Relaxed structures: R-3 Ba2BiSbO6(11-20) on P63/mmc WSe2(0001)

2 cells of Ba2BiSbO6(11-20) on 11 of WSe2(0001), with [2-201] along [5-4-10]; the film is strained by +3.1% and −2.1% in the plane and −0.4% along its normal. The learned potential PET-MAD placed the film on the substrate, for up to three pairs of terminations. DFT then relaxed up to 6 Å on each side of the interface, with the rest of the substrate held and the rest of the film rigid, and the same atoms of each slab alone.

The interface (24 Ba, 12 Bi, 72 O, 12 Sb, 88 Se and 44 W atoms), relaxed in r2SCAN+rVV10:
252
Lattice="-1.6497 8.5719 0 -11.5476 -2.8573 0 0 0 56" pbc="T T F"
Se -9.892 -1.912 6.532
Se -11.541 0.946 6.532
Se -8.242 0.946 6.532
Se -4.943 0.946 6.532
Se -1.643 0.946 6.532
Se -9.892 3.803 6.532
Se -6.592 3.803 6.532
Se -3.293 3.803 6.532
Se -8.242 6.66 6.532
Se -4.943 6.66 6.532
Se -1.643 6.66 6.532
W -11.544 -0.959 8.195
W -8.245 -0.959 8.195
W -4.945 -0.959 8.195
W -9.894 1.898 8.195
W -6.595 1.898 8.195
W -3.296 1.898 8.195
W -11.544 4.755 8.195
W -8.245 4.755 8.195
W -4.945 4.755 8.195
W -1.646 4.755 8.195
W -3.296 7.613 8.195
Se -9.894 -1.912 9.856
Se -11.544 0.945 9.856
Se -8.245 0.945 9.856
Se -4.945 0.945 9.856
Se -1.646 0.945 9.856
Se -9.894 3.803 9.856
Se -6.595 3.802 9.856
Se -3.296 3.802 9.856
Se -8.245 6.66 9.856
Se -4.945 6.66 9.856
Se -1.646 6.66 9.856
Se -11.548 -0.952 13.172
Se -8.248 -0.952 13.172
Se -4.949 -0.952 13.172
Se -9.898 1.905 13.172
Se -6.599 1.905 13.172
Se -3.299 1.905 13.172
Se -11.548 4.762 13.172
Se -8.248 4.762 13.172
Se -4.949 4.762 13.172
Se -1.65 4.762 13.172
Se -3.299 7.619 13.172
W -9.898 -1.905 14.838
W -11.548 0.952 14.838
W -8.248 0.952 14.838
W -4.949 0.952 14.838
W -1.65 0.952 14.838
W -9.898 3.81 14.838
W -6.599 3.81 14.838
W -3.299 3.81 14.838
W -8.248 6.667 14.838
W -4.949 6.667 14.838
W -1.65 6.667 14.838
Se -11.548 -0.952 16.504
Se -8.248 -0.952 16.504
Se -4.949 -0.952 16.504
Se -9.898 1.905 16.504
Se -6.599 1.905 16.504
Se -3.299 1.905 16.504
Se -11.548 4.762 16.504
Se -8.248 4.762 16.504
Se -4.949 4.762 16.504
Se -1.65 4.762 16.504
Se -3.299 7.619 16.504
Se -9.898 -1.905 19.713
Se -11.548 0.952 19.713
Se -8.248 0.952 19.713
Se -4.949 0.952 19.713
Se -1.65 0.952 19.713
Se -9.898 3.81 19.713
Se -6.599 3.81 19.713
Se -3.299 3.81 19.713
Se -8.248 6.667 19.713
Se -4.949 6.667 19.713
Se -1.65 6.667 19.713
W -11.548 -0.952 21.38
W -8.248 -0.952 21.38
W -4.949 -0.952 21.38
W -9.898 1.905 21.38
W -6.599 1.905 21.38
W -3.299 1.905 21.38
W -11.548 4.762 21.38
W -8.248 4.762 21.38
W -4.949 4.762 21.38
W -1.65 4.762 21.38
W -3.299 7.619 21.38
Se -9.898 -1.905 23.046
Se -11.548 0.952 23.046
Se -8.248 0.952 23.046
Se -4.949 0.952 23.046
Se -1.65 0.952 23.046
Se -9.898 3.81 23.046
Se -6.599 3.81 23.046
Se -3.299 3.81 23.046
Se -8.248 6.667 23.046
Se -4.949 6.667 23.046
Se -1.65 6.667 23.046
Se -11.617 -0.992 26.345
Se -8.304 -0.999 26.334
Se -3.359 1.847 26.34
Se -11.602 4.706 26.346
Se -5.012 4.718 26.332
Se -1.7 4.718 26.342
Se -3.353 7.578 26.345
Se -5.014 -0.997 26.353
Se -9.956 1.862 26.354
Se -6.656 1.863 26.354
Se -8.31 4.715 26.361
W -9.96 -1.95 27.992
W -11.606 0.907 28.018
W -8.309 0.898 28.012
W -5.006 0.908 28.017
W -1.713 0.906 28.021
W -9.959 3.761 28.028
W -6.652 3.77 28.021
W -3.358 3.758 27.989
W -8.318 6.624 28.02
W -5.002 6.62 28.003
W -1.71 6.62 28.014
Se -11.602 -1.004 29.679
Se -8.331 -1.008 29.666
Se -5.004 -1.002 29.683
Se -9.95 1.848 29.685
Se -6.66 1.859 29.68
Se -3.359 1.867 29.681
Se -11.613 4.731 29.676
Se -8.303 4.718 29.694
Se -4.986 4.721 29.653
Se -1.723 4.709 29.675
Se -3.361 7.571 29.682
O -1.716 0.894 32.319
O -11.754 2.824 32.319
O -7.438 -0.489 32.392
O -6.02 4.245 32.391
Bi -9.964 3.232 33.189
Bi -4.204 4.671 33.206
Ba -6.584 1.929 33.344
Ba -0.821 3.351 33.288
Ba -7.41 6.181 33.288
Ba -1.629 7.606 33.254
O -10.209 5.675 33.422
O -4.441 7.081 33.439
Sb -8.861 -0.924 33.565
Sb -3.089 0.493 33.556
O -9.464 1.002 33.626
O -3.67 2.426 33.629
O -10.673 -1.383 34.125
O -4.882 0.043 34.164
O -7.955 3.956 34.826
O -2.175 5.388 34.805
O -7.896 -0.767 35.248
O -2.087 0.659 35.218
O -10.891 3.132 35.15
O -5.105 4.555 35.17
O -12.079 0.662 36.144
O -6.302 2.09 36.164
Sb -12.503 2.646 36.315
Sb -6.727 4.076 36.325
Ba -9.996 5.384 36.337
Ba -4.217 6.822 36.337
Bi -11.694 -1.612 36.368
Bi -5.926 -0.186 36.38
Ba -9.245 1.313 36.409
Ba -3.463 2.733 36.405
O -12.868 4.626 36.549
O -7.093 6.056 36.551
O -8.221 3.579 37.541
O -2.447 5.007 37.541
O -9.993 -0.946 37.784
O -4.22 0.482 37.784
O -11.293 2.741 37.925
O -5.519 4.17 37.925
O -7.283 -0.364 38.169
O -1.509 1.065 38.169
O -10.023 5.716 39.1
O -4.249 7.145 39.1
Sb -8.785 -0.891 39.364
Ba -12.06 0.535 39.356
Sb -3.011 0.538 39.364
Ba -6.287 1.964 39.356
Bi -9.61 3.395 39.363
Ba -12.933 4.829 39.369
Bi -3.836 4.824 39.363
Ba -7.159 6.258 39.369
O -9.197 1.075 39.627
O -3.423 2.504 39.627
O -10.283 -1.422 40.563
O -4.509 0.007 40.563
O -7.931 4.054 40.806
O -2.157 5.482 40.806
O -7.581 -0.83 40.947
O -1.808 0.598 40.947
O -10.995 3.208 41.19
O -5.221 4.636 41.19
O -12.085 0.716 42.122
O -6.311 2.144 42.122
Bi -11.672 -1.605 42.385
Bi -5.898 -0.176 42.385
Ba -9.221 1.257 42.391
Sb -12.497 2.681 42.386
Ba -3.448 2.686 42.391
Sb -6.723 4.109 42.386
Ba -9.998 5.535 42.378
Ba -4.225 6.964 42.378
O -12.909 4.647 42.649
O -7.135 6.075 42.649
O -8.221 3.579 43.585
O -2.447 5.007 43.585
O -9.993 -0.946 43.828
O -4.22 0.482 43.828
O -11.293 2.741 43.969
O -5.519 4.17 43.969
O -7.283 -0.364 44.212
O -1.509 1.065 44.212
O -10.068 5.735 45.19
O -4.294 7.164 45.19
Ba -12.044 0.481 45.346
Ba -6.27 1.909 45.346
Sb -8.782 -0.858 45.436
Sb -3.008 0.57 45.436
Bi -9.589 3.408 45.391
Bi -3.815 4.837 45.391
Ba -12.939 4.976 45.42
Ba -7.165 6.405 45.42
O -9.199 1.122 45.614
O -3.425 2.551 45.614
O -7.613 3.987 46.527
O -1.84 5.416 46.527
O -10.398 -1.347 46.59
O -4.624 0.082 46.59
O -7.571 -0.754 46.951
O -1.797 0.675 46.951
O -10.6 3.185 47.635
O -4.826 4.614 47.635
O -11.796 0.797 48.123
O -6.022 2.225 48.123
Sb -12.411 2.725 48.206
Sb -6.637 4.154 48.206
O -12.712 4.706 48.311
O -6.938 6.134 48.311
Ba -8.911 1.29 48.445
Ba -3.137 2.719 48.445
Ba -9.737 5.622 48.499
Ba -3.963 7.051 48.499
Bi -11.294 -1.439 48.569
Bi -5.52 -0.011 48.569
O -8.021 3.733 49.427
O -2.248 5.161 49.427
O -9.513 -1.036 49.454
O -3.739 0.392 49.454

The strained slab of R-3 Ba2BiSbO6(11-20) alone (24 Ba, 12 Bi, 72 O and 12 Sb atoms), relaxed in r2SCAN+rVV10:
120
Lattice="-1.6497 8.5719 0 -11.5476 -2.8573 0 0 0 30.24" pbc="T T F"
O -7.504 -0.542 6.562
O -1.73 0.887 6.562
O -11.778 2.827 6.566
O -6.005 4.255 6.566
Bi -9.994 3.232 7.436
Bi -4.22 4.66 7.436
Ba -7.426 6.169 7.526
Ba -1.652 7.598 7.525
Ba -6.608 1.924 7.557
Ba -0.833 3.353 7.557
O -10.22 5.651 7.716
O -4.447 7.08 7.716
Sb -8.873 -0.936 7.801
Sb -3.099 0.493 7.801
O -9.458 0.999 7.879
O -3.685 2.428 7.879
O -10.685 -1.384 8.365
O -4.911 0.045 8.365
O -7.95 3.944 9.057
O -2.176 5.373 9.057
O -10.893 3.12 9.403
O -5.12 4.549 9.403
O -7.879 -0.764 9.47
O -2.106 0.665 9.47
O -12.082 0.653 10.397
O -6.308 2.082 10.397
Bi -11.703 -1.617 10.617
Bi -5.93 -0.188 10.617
Ba -9.245 1.305 10.649
Sb -12.505 2.641 10.565
Ba -3.471 2.734 10.649
Sb -6.731 4.069 10.565
Ba -9.997 5.384 10.578
Ba -4.223 6.813 10.578
O -12.874 4.619 10.79
O -7.1 6.047 10.79
O -8.224 3.574 11.785
O -2.45 5.002 11.785
O -9.996 -0.952 12.029
O -4.222 0.477 12.029
O -11.296 2.736 12.17
O -5.522 4.165 12.17
O -7.286 -0.369 12.413
O -1.512 1.06 12.413
O -10.026 5.711 13.344
O -4.252 7.14 13.344
Sb -8.788 -0.896 13.608
Ba -12.063 0.53 13.601
Sb -3.014 0.533 13.608
Ba -6.289 1.959 13.601
Bi -9.613 3.39 13.607
Ba -12.936 4.824 13.614
Bi -3.839 4.819 13.607
Ba -7.162 6.253 13.614
O -9.2 1.07 13.871
O -3.426 2.499 13.871
O -10.286 -1.427 14.807
O -4.512 0.002 14.807
O -7.934 4.049 15.051
O -2.16 5.477 15.051
O -7.584 -0.835 15.192
O -1.81 0.593 15.192
O -10.997 3.203 15.435
O -5.224 4.631 15.435
O -12.088 0.711 16.366
O -6.314 2.139 16.366
Bi -11.675 -1.61 16.629
Bi -5.901 -0.181 16.629
Ba -9.224 1.252 16.636
Sb -12.499 2.676 16.63
Ba -3.45 2.681 16.636
Sb -6.726 4.104 16.63
Ba -10.001 5.53 16.623
Ba -4.227 6.959 16.623
O -12.912 4.642 16.893
O -7.138 6.07 16.893
O -8.224 3.574 17.829
O -2.45 5.002 17.829
O -9.996 -0.952 18.072
O -4.222 0.477 18.072
O -11.296 2.736 18.213
O -5.522 4.165 18.213
O -7.286 -0.369 18.457
O -1.512 1.06 18.457
O -10.071 5.73 19.435
O -4.297 7.159 19.435
Ba -12.047 0.476 19.59
Ba -6.273 1.904 19.59
Bi -9.592 3.403 19.636
Bi -3.818 4.832 19.636
Sb -8.785 -0.863 19.68
Sb -3.011 0.565 19.68
Ba -12.942 4.971 19.665
Ba -7.168 6.4 19.665
O -9.202 1.117 19.859
O -3.428 2.546 19.859
O -10.401 -1.352 20.834
O -4.627 0.077 20.834
O -7.616 3.982 20.771
O -1.842 5.411 20.771
O -7.573 -0.759 21.195
O -1.8 0.67 21.195
O -10.603 3.18 21.88
O -4.829 4.609 21.88
O -11.799 0.792 22.367
O -6.025 2.22 22.367
Sb -12.414 2.72 22.45
Sb -6.64 4.149 22.45
O -12.715 4.701 22.556
O -6.941 6.129 22.556
Ba -8.913 1.285 22.689
Ba -3.14 2.713 22.689
Ba -9.74 5.617 22.744
Ba -3.966 7.046 22.744
Bi -11.297 -1.444 22.813
Bi -5.523 -0.016 22.813
O -9.516 -1.041 23.699
O -3.742 0.387 23.699
O -8.024 3.728 23.672
O -2.25 5.156 23.672

The interface (24 Ba, 12 Bi, 72 O, 12 Sb, 88 Se and 44 W atoms), relaxed in r2SCAN+rVV10:
252
Lattice="-1.6497 8.5719 0 -11.5476 -2.8573 0 0 0 57.6" pbc="T T F"
Se -9.892 -1.912 7.243
Se -11.541 0.946 7.243
Se -8.242 0.946 7.243
Se -4.943 0.946 7.243
Se -1.643 0.946 7.243
Se -9.892 3.803 7.243
Se -6.592 3.803 7.243
Se -3.293 3.803 7.243
Se -8.242 6.66 7.243
Se -4.943 6.66 7.243
Se -1.643 6.66 7.243
W -11.544 -0.959 8.907
W -8.245 -0.959 8.907
W -4.945 -0.959 8.907
W -9.894 1.898 8.907
W -6.595 1.898 8.907
W -3.296 1.898 8.907
W -11.544 4.755 8.907
W -8.245 4.755 8.907
W -4.945 4.755 8.907
W -1.646 4.755 8.907
W -3.296 7.613 8.907
Se -9.894 -1.912 10.567
Se -11.544 0.945 10.567
Se -8.245 0.945 10.567
Se -4.945 0.945 10.567
Se -1.646 0.945 10.567
Se -9.894 3.803 10.567
Se -6.595 3.802 10.567
Se -3.296 3.802 10.567
Se -8.245 6.66 10.567
Se -4.945 6.66 10.567
Se -1.646 6.66 10.567
Se -11.548 -0.952 13.883
Se -8.248 -0.952 13.883
Se -4.949 -0.952 13.883
Se -9.898 1.905 13.883
Se -6.599 1.905 13.883
Se -3.299 1.905 13.883
Se -11.548 4.762 13.883
Se -8.248 4.762 13.883
Se -4.949 4.762 13.883
Se -1.65 4.762 13.883
Se -3.299 7.619 13.883
W -9.898 -1.905 15.549
W -11.548 0.952 15.549
W -8.248 0.952 15.549
W -4.949 0.952 15.549
W -1.65 0.952 15.549
W -9.898 3.81 15.549
W -6.599 3.81 15.549
W -3.299 3.81 15.549
W -8.248 6.667 15.549
W -4.949 6.667 15.549
W -1.65 6.667 15.549
Se -11.548 -0.952 17.216
Se -8.248 -0.952 17.216
Se -4.949 -0.952 17.216
Se -9.898 1.905 17.216
Se -6.599 1.905 17.216
Se -3.299 1.905 17.216
Se -11.548 4.762 17.216
Se -8.248 4.762 17.216
Se -4.949 4.762 17.216
Se -1.65 4.762 17.216
Se -3.299 7.619 17.216
Se -9.898 -1.905 20.425
Se -11.548 0.952 20.425
Se -8.248 0.952 20.425
Se -4.949 0.952 20.425
Se -1.65 0.952 20.425
Se -9.898 3.81 20.425
Se -6.599 3.81 20.425
Se -3.299 3.81 20.425
Se -8.248 6.667 20.425
Se -4.949 6.667 20.425
Se -1.65 6.667 20.425
W -11.548 -0.952 22.091
W -8.248 -0.952 22.091
W -4.949 -0.952 22.091
W -9.898 1.905 22.091
W -6.599 1.905 22.091
W -3.299 1.905 22.091
W -11.548 4.762 22.091
W -8.248 4.762 22.091
W -4.949 4.762 22.091
W -1.65 4.762 22.091
W -3.299 7.619 22.091
Se -9.898 -1.905 23.757
Se -11.548 0.952 23.757
Se -8.248 0.952 23.757
Se -4.949 0.952 23.757
Se -1.65 0.952 23.757
Se -9.898 3.81 23.757
Se -6.599 3.81 23.757
Se -3.299 3.81 23.757
Se -8.248 6.667 23.757
Se -4.949 6.667 23.757
Se -1.65 6.667 23.757
Se -11.578 -0.948 27.043
Se -4.97 -0.937 27.049
Se -8.279 4.766 27.042
Se -8.288 -0.938 27.052
Se -9.92 1.921 27.059
Se -6.629 1.91 27.061
Se -3.339 1.921 27.055
Se -11.577 4.77 27.07
Se -4.977 4.772 27.059
Se -1.681 4.779 27.052
Se -3.327 7.619 27.058
W -9.933 -1.893 28.727
W -11.58 0.962 28.706
W -8.278 0.96 28.728
W -4.979 0.961 28.73
W -1.688 0.96 28.705
W -9.918 3.825 28.731
W -6.632 3.821 28.718
W -3.324 3.825 28.726
W -8.277 6.674 28.697
W -4.981 6.675 28.724
W -1.68 6.672 28.735
Se -8.271 -0.953 30.387
Se -4.992 -0.955 30.377
Se -11.599 -0.941 30.359
Se -9.935 1.913 30.387
Se -6.628 1.918 30.395
Se -3.325 1.918 30.388
Se -11.574 4.775 30.402
Se -8.268 4.793 30.376
Se -4.984 4.768 30.393
Se -1.664 4.763 30.389
Se -3.333 7.637 30.393
O -10.271 -0.922 33.044
O -4.521 0.58 33.023
O -3.132 5.354 33.008
O -8.899 3.779 33.066
Bi -6.34 0.18 33.827
Bi -0.559 1.548 33.832
Ba -3.963 2.889 34.046
Ba -9.772 1.402 34.101
Ba -10.585 5.711 34.05
Ba -4.839 7.179 34.051
O -1.132 3.761 34.208
Sb -1.727 5.696 34.233
O -7.851 6.202 34.186
O -2.05 7.678 34.241
O -6.845 2.323 34.295
Sb -7.494 4.242 34.251
O -5.697 4.705 34.838
O -11.483 3.257 34.857
O -11.165 -1.105 35.72
O -5.378 0.265 35.717
O -8.302 -0.402 35.809
O -2.53 1.026 35.801
O -8.48 3.98 35.904
O -2.731 5.405 35.872
O -10.902 5.775 36.947
Ba -8.042 6.507 37.035
O -5.117 7.202 36.954
Ba -2.267 7.929 37.048
Sb -9.694 -0.807 37.106
Sb -3.92 0.621 37.102
Ba -7.155 1.93 37.105
Ba -1.388 3.366 37.092
Bi -4.64 5.03 37.146
Bi -10.408 3.601 37.153
O -10.13 1.151 37.264
O -4.359 2.574 37.259
O -11.187 -1.29 38.323
O -5.413 0.138 38.323
O -8.835 4.185 38.567
O -3.061 5.614 38.567
O -8.485 -0.699 38.708
O -2.711 0.73 38.708
O -11.898 3.339 38.951
O -6.125 4.768 38.951
O -7.215 2.276 39.882
O -1.441 3.704 39.882
Bi -6.802 -0.045 40.145
Bi -1.028 1.384 40.145
Sb -7.627 4.241 40.146
Ba -10.902 5.667 40.139
Sb -1.853 5.669 40.146
Ba -5.128 7.095 40.139
Ba -10.125 1.389 40.152
Ba -4.351 2.817 40.152
O -8.039 6.207 40.409
O -2.265 7.635 40.409
O -9.125 3.71 41.345
O -3.351 5.139 41.345
O -10.897 -0.815 41.589
O -5.123 0.613 41.589
O -12.197 2.873 41.73
O -6.423 4.301 41.73
O -8.187 -0.233 41.973
O -2.413 1.196 41.973
O -10.927 5.847 42.904
O -5.153 7.276 42.904
Sb -9.689 -0.76 43.168
Sb -3.915 0.669 43.168
Ba -7.191 2.095 43.161
Bi -10.514 3.526 43.167
Ba -1.417 3.524 43.161
Bi -4.74 4.955 43.167
Ba -8.063 6.389 43.174
Ba -2.289 7.818 43.174
O -10.101 1.206 43.431
O -4.327 2.635 43.431
O -11.187 -1.29 44.367
O -5.413 0.138 44.367
O -8.835 4.185 44.61
O -3.061 5.614 44.61
O -8.485 -0.699 44.752
O -2.711 0.73 44.752
O -11.898 3.339 44.995
O -6.125 4.768 44.995
O -7.181 2.328 46.04
O -1.407 3.756 46.04
Bi -6.896 -0.108 46.177
Bi -1.123 1.321 46.177
Ba -10.155 1.546 46.226
Ba -4.381 2.975 46.226
Sb -7.621 4.284 46.215
Sb -1.847 5.713 46.215
Ba -10.919 5.544 46.276
Ba -5.145 6.973 46.276
O -8.064 6.27 46.379
O -2.29 7.699 46.379
O -8.839 -0.503 47.425
O -3.065 0.926 47.425
O -8.997 3.869 47.528
O -3.223 5.297 47.528
O -11.933 3.179 47.601
O -6.159 4.607 47.601
O -11.627 -1.203 48.487
O -5.853 0.226 48.487
Sb -9.818 -0.775 49.084
Sb -4.045 0.654 49.084
O -10.446 1.158 49.073
O -4.672 2.587 49.073
O -11.146 5.817 49.089
O -5.372 7.246 49.089
Ba -7.564 2.063 49.268
Ba -1.79 3.492 49.268
Ba -8.368 6.321 49.264
Ba -2.594 7.75 49.264
Bi -10.987 3.337 49.5
Bi -5.213 4.766 49.5
O -8.419 -0.386 50.3
O -2.645 1.042 50.3
O -7.01 4.377 50.347
O -1.237 5.806 50.347

The strained slab of R-3 Ba2BiSbO6(11-20) alone (24 Ba, 12 Bi, 72 O and 12 Sb atoms), relaxed in r2SCAN+rVV10:
120
Lattice="-1.6497 8.5719 0 -11.5476 -2.8573 0 0 0 30.72" pbc="T T F"
O -10.302 -0.899 6.686
O -4.527 0.534 6.686
O -8.883 3.873 6.716
O -3.11 5.306 6.716
Bi -6.328 0.152 7.525
Bi -0.555 1.576 7.526
Ba -9.751 1.423 7.777
Ba -3.974 2.855 7.775
Ba -10.593 5.739 7.763
Ba -4.821 7.169 7.765
Sb -7.5 4.254 7.944
Sb -1.726 5.684 7.944
O -6.885 2.317 7.962
O -1.113 3.747 7.96
O -7.839 6.229 7.953
O -2.065 7.66 7.954
O -11.468 3.26 8.527
O -5.694 4.688 8.527
O -11.142 -1.124 9.411
O -5.368 0.302 9.411
O -8.302 -0.4 9.508
O -2.528 1.029 9.508
O -8.496 3.968 9.592
O -2.722 5.398 9.592
O -10.892 5.776 10.652
Ba -8.037 6.503 10.745
O -5.118 7.204 10.653
Ba -2.263 7.931 10.746
Sb -9.691 -0.806 10.808
Sb -3.917 0.623 10.808
Ba -7.155 1.931 10.798
Ba -1.381 3.36 10.797
Bi -10.406 3.601 10.853
Bi -4.632 5.029 10.853
O -10.13 1.15 10.965
O -4.356 2.578 10.965
O -11.185 -1.29 12.026
O -5.411 0.138 12.026
O -8.834 4.185 12.27
O -3.06 5.614 12.27
O -8.484 -0.699 12.411
O -2.71 0.729 12.411
O -11.897 3.339 12.654
O -6.123 4.767 12.654
O -7.213 2.275 13.586
O -1.44 3.704 13.586
Bi -6.801 -0.045 13.849
Bi -1.027 1.383 13.849
Sb -7.625 4.241 13.85
Ba -10.901 5.667 13.842
Sb -1.851 5.669 13.85
Ba -5.127 7.095 13.842
Ba -10.124 1.389 13.855
Ba -4.35 2.817 13.855
O -8.037 6.206 14.112
O -2.264 7.635 14.112
O -9.123 3.71 15.048
O -3.349 5.139 15.048
O -10.896 -0.815 15.292
O -5.122 0.613 15.292
O -12.195 2.872 15.433
O -6.422 4.301 15.433
O -8.185 -0.233 15.676
O -2.411 1.196 15.676
O -10.925 5.847 16.608
O -5.151 7.276 16.608
Sb -9.687 -0.76 16.871
Sb -3.913 0.669 16.871
Ba -7.189 2.095 16.864
Bi -10.512 3.526 16.871
Ba -1.415 3.524 16.864
Bi -4.739 4.955 16.871
Ba -8.062 6.389 16.877
Ba -2.288 7.817 16.877
O -10.099 1.206 17.134
O -4.325 2.635 17.134
O -11.185 -1.29 18.07
O -5.411 0.138 18.07
O -8.834 4.185 18.314
O -3.06 5.614 18.314
O -8.484 -0.699 18.455
O -2.71 0.729 18.455
O -11.897 3.339 18.698
O -6.123 4.767 18.698
O -7.18 2.328 19.743
O -1.406 3.756 19.743
Bi -6.895 -0.108 19.88
Bi -1.121 1.321 19.88
Ba -10.154 1.546 19.929
Ba -4.38 2.975 19.929
Sb -7.619 4.284 19.918
Sb -1.845 5.713 19.918
Ba -10.917 5.544 19.979
Ba -5.144 6.973 19.979
O -8.062 6.27 20.082
O -2.289 7.699 20.082
O -8.837 -0.503 21.129
O -3.063 0.925 21.129
O -8.995 3.868 21.231
O -3.221 5.297 21.231
O -11.931 3.179 21.305
O -6.157 4.607 21.305
O -11.626 -1.203 22.191
O -5.852 0.226 22.191
Sb -9.817 -0.775 22.787
Sb -4.043 0.654 22.787
O -10.444 1.158 22.776
O -4.67 2.586 22.776
O -11.144 5.817 22.792
O -5.37 7.246 22.792
Ba -7.562 2.063 22.971
Ba -1.788 3.492 22.971
Ba -8.366 6.321 22.968
Ba -2.592 7.75 22.968
Bi -10.985 3.337 23.203
Bi -5.211 4.766 23.203
O -8.417 -0.386 24.003
O -2.643 1.042 24.003
O -7.009 4.377 24.051
O -1.235 5.806 24.051
